Relaxed structures: CuRhSiS4

In CuRhSiS4, one Rh atom in 4 was replaced by Ir, Pt or Pb. All runs used one cell of 28 atoms, in which the atoms and the lattice relaxed.

CuRhSiS4 (Imma), relaxed in r2SCAN+rVV10:
{"group": "Imma", "cell": {"a": 6.819, "b": 6.969, "c": 9.62}, "sites": [["Cu", "4e", 0, 0.25, 0.6201], ["Rh", "4a", 0, 0, 0], ["S", "8h", 0, 0.0193, 0.2446], ["S", "8i", 0.2312, 0.25, 0.0143], ["Si", "4c", 0.25, 0.25, 0.25]]}

Ir substituting for Rh in CuRhSiS4 (Imma), 1 in 4, relaxed in r2SCAN:
{"group": "P2/m", "cell": {"a": 7.007, "b": 6.841, "c": 9.652, "beta": 90.12}, "sites": [["Cu", "2m", 0.2504, 0, 0.62], ["Cu", "2n", 0.2514, 0.5, 0.8802], ["Ir", "1d", 0.5, 0, 0], ["Rh", "1a", 0, 0, 0], ["Rh", "1f", 0, 0.5, 0.5], ["Rh", "1h", 0.5, 0.5, 0.5], ["S", "2m", 0.0189, 0, 0.2446], ["S", "2m", 0.4793, 0, 0.2437], ["S", "2n", 0.0193, 0.5, 0.2555], ["S", "2n", 0.4795, 0.5, 0.2555], ["S", "4o", 0.25, 0.2695, 0.4858], ["S", "4o", 0.2502, 0.2298, 0.0147], ["Si", "4o", 0.2487, 0.2505, 0.2507]]}

Ir substituting for Rh in CuRhSiS4 (Imma), 1 in 4, relaxed in PBEsol:
{"group": "P2/m", "cell": {"a": 6.969, "b": 6.787, "c": 9.574, "beta": 90.14}, "sites": [["Cu", "2m", 0.2508, 0, 0.6206], ["Cu", "2n", 0.2514, 0.5, 0.8794], ["Ir", "1d", 0.5, 0, 0], ["Rh", "1a", 0, 0, 0], ["Rh", "1f", 0, 0.5, 0.5], ["Rh", "1h", 0.5, 0.5, 0.5], ["S", "2m", 0.0176, 0, 0.2445], ["S", "2m", 0.4802, 0, 0.2441], ["S", "2n", 0.0179, 0.5, 0.2557], ["S", "2n", 0.4806, 0.5, 0.2556], ["S", "4o", 0.2498, 0.2293, 0.0136], ["S", "4o", 0.25, 0.2705, 0.487], ["Si", "4o", 0.2485, 0.2505, 0.2508]]}

Ir substituting for Rh in CuRhSiS4 (Imma), 1 in 4, relaxed in r2SCAN+rVV10:
{"group": "P2/m", "cell": {"a": 6.983, "b": 6.819, "c": 9.62, "beta": 90.12}, "sites": [["Cu", "2m", 0.2506, 0, 0.6203], ["Cu", "2n", 0.2509, 0.5, 0.8799], ["Ir", "1d", 0.5, 0, 0], ["Rh", "1a", 0, 0, 0], ["Rh", "1f", 0, 0.5, 0.5], ["Rh", "1h", 0.5, 0.5, 0.5], ["S", "2m", 0.0184, 0, 0.2449], ["S", "2m", 0.4797, 0, 0.244], ["S", "2n", 0.0188, 0.5, 0.2552], ["S", "2n", 0.4801, 0.5, 0.2552], ["S", "4o", 0.25, 0.269, 0.4861], ["S", "4o", 0.2501, 0.2304, 0.0144], ["Si", "4o", 0.2487, 0.2505, 0.2507]]}

Pt substituting for Rh in CuRhSiS4 (Imma), 1 in 4, relaxed in r2SCAN:
{"group": "P2/m", "cell": {"a": 7.013, "b": 6.85, "c": 9.681, "beta": 90.11}, "sites": [["Cu", "2m", 0.2494, 0, 0.619], ["Cu", "2n", 0.2502, 0.5, 0.8802], ["Pt", "1d", 0.5, 0, 0], ["Rh", "1a", 0, 0, 0], ["Rh", "1f", 0, 0.5, 0.5], ["Rh", "1h", 0.5, 0.5, 0.5], ["S", "2m", 0.0195, 0, 0.2449], ["S", "2m", 0.48, 0, 0.2467], ["S", "2n", 0.0184, 0.5, 0.2555], ["S", "2n", 0.4792, 0.5, 0.2554], ["S", "4o", 0.2455, 0.2337, 0.0154], ["S", "4o", 0.2501, 0.2695, 0.4856], ["Si", "4o", 0.2478, 0.2515, 0.2515]]}

Pt substituting for Rh in CuRhSiS4 (Imma), 1 in 4, relaxed in PBEsol:
{"group": "P2/m", "cell": {"a": 6.974, "b": 6.796, "c": 9.6, "beta": 90.09}, "sites": [["Cu", "2m", 0.2493, 0, 0.6195], ["Cu", "2n", 0.2507, 0.5, 0.8792], ["Pt", "1d", 0.5, 0, 0], ["Rh", "1a", 0, 0, 0], ["Rh", "1f", 0, 0.5, 0.5], ["Rh", "1h", 0.5, 0.5, 0.5], ["S", "2m", 0.0182, 0, 0.2449], ["S", "2m", 0.481, 0, 0.2473], ["S", "2n", 0.017, 0.5, 0.2557], ["S", "2n", 0.4804, 0.5, 0.2555], ["S", "4o", 0.2451, 0.2332, 0.0144], ["S", "4o", 0.2501, 0.2705, 0.4869], ["Si", "4o", 0.2477, 0.2514, 0.2516]]}

Pt substituting for Rh in CuRhSiS4 (Imma), 1 in 4, relaxed in r2SCAN+rVV10:
{"group": "P2/m", "cell": {"a": 6.985, "b": 6.826, "c": 9.654, "beta": 90.1}, "sites": [["Cu", "2m", 0.2497, 0, 0.6193], ["Cu", "2n", 0.2509, 0.5, 0.8799], ["Pt", "1d", 0.5, 0, 0], ["Rh", "1a", 0, 0, 0], ["Rh", "1f", 0, 0.5, 0.5], ["Rh", "1h", 0.5, 0.5, 0.5], ["S", "2m", 0.0188, 0, 0.2451], ["S", "2m", 0.4805, 0, 0.247], ["S", "2n", 0.0177, 0.5, 0.2551], ["S", "2n", 0.4797, 0.5, 0.2552], ["S", "4o", 0.2456, 0.2343, 0.0152], ["S", "4o", 0.25, 0.2689, 0.4858], ["Si", "4o", 0.2476, 0.2515, 0.2515]]}

Pb substituting for Rh in CuRhSiS4 (Imma), 1 in 4, relaxed in r2SCAN:
{"group": "P2/m", "cell": {"a": 7.115, "b": 6.911, "c": 9.845, "beta": 91.53}, "sites": [["Cu", "2m", 0.2418, 0, 0.6138], ["Cu", "2n", 0.2518, 0.5, 0.8713], ["Pb", "1d", 0.5, 0, 0], ["Rh", "1a", 0, 0, 0], ["Rh", "1f", 0, 0.5, 0.5], ["Rh", "1h", 0.5, 0.5, 0.5], ["S", "2m", 0.0157, 0, 0.2431], ["S", "2m", 0.4635, 0, 0.2767], ["S", "2n", 0.0139, 0.5, 0.2635], ["S", "2n", 0.4734, 0.5, 0.2586], ["S", "4o", 0.2202, 0.254, 0.0231], ["S", "4o", 0.2462, 0.2742, 0.4871], ["Si", "4o", 0.2423, 0.2515, 0.2557]]}

Pb substituting for Rh in CuRhSiS4 (Imma), 1 in 4, relaxed in PBEsol:
{"group": "P2/m", "cell": {"a": 7.064, "b": 6.853, "c": 9.759, "beta": 91.4}, "sites": [["Cu", "2m", 0.2406, 0, 0.6149], ["Cu", "2n", 0.2525, 0.5, 0.8695], ["Pb", "1d", 0.5, 0, 0], ["Rh", "1a", 0, 0, 0], ["Rh", "1f", 0, 0.5, 0.5], ["Rh", "1h", 0.5, 0.5, 0.5], ["S", "2m", 0.0157, 0, 0.2429], ["S", "2m", 0.4655, 0, 0.2782], ["S", "2n", 0.0134, 0.5, 0.2633], ["S", "2n", 0.4753, 0.5, 0.2586], ["S", "4o", 0.219, 0.2547, 0.0214], ["S", "4o", 0.2464, 0.2749, 0.4882], ["Si", "4o", 0.2431, 0.2516, 0.2554]]}

Pb substituting for Rh in CuRhSiS4 (Imma), 1 in 4, relaxed in r2SCAN+rVV10:
{"group": "P2/m", "cell": {"a": 7.087, "b": 6.885, "c": 9.81, "beta": 91.52}, "sites": [["Cu", "2m", 0.241, 0, 0.6148], ["Cu", "2n", 0.2543, 0.5, 0.8701], ["Pb", "1d", 0.5, 0, 0], ["Rh", "1a", 0, 0, 0], ["Rh", "1f", 0, 0.5, 0.5], ["Rh", "1h", 0.5, 0.5, 0.5], ["S", "2m", 0.0155, 0, 0.2433], ["S", "2m", 0.4646, 0, 0.2767], ["S", "2n", 0.0133, 0.5, 0.2631], ["S", "2n", 0.4738, 0.5, 0.2584], ["S", "4o", 0.2205, 0.2546, 0.0224], ["S", "4o", 0.2463, 0.2735, 0.4874], ["Si", "4o", 0.2424, 0.2515, 0.2555]]}
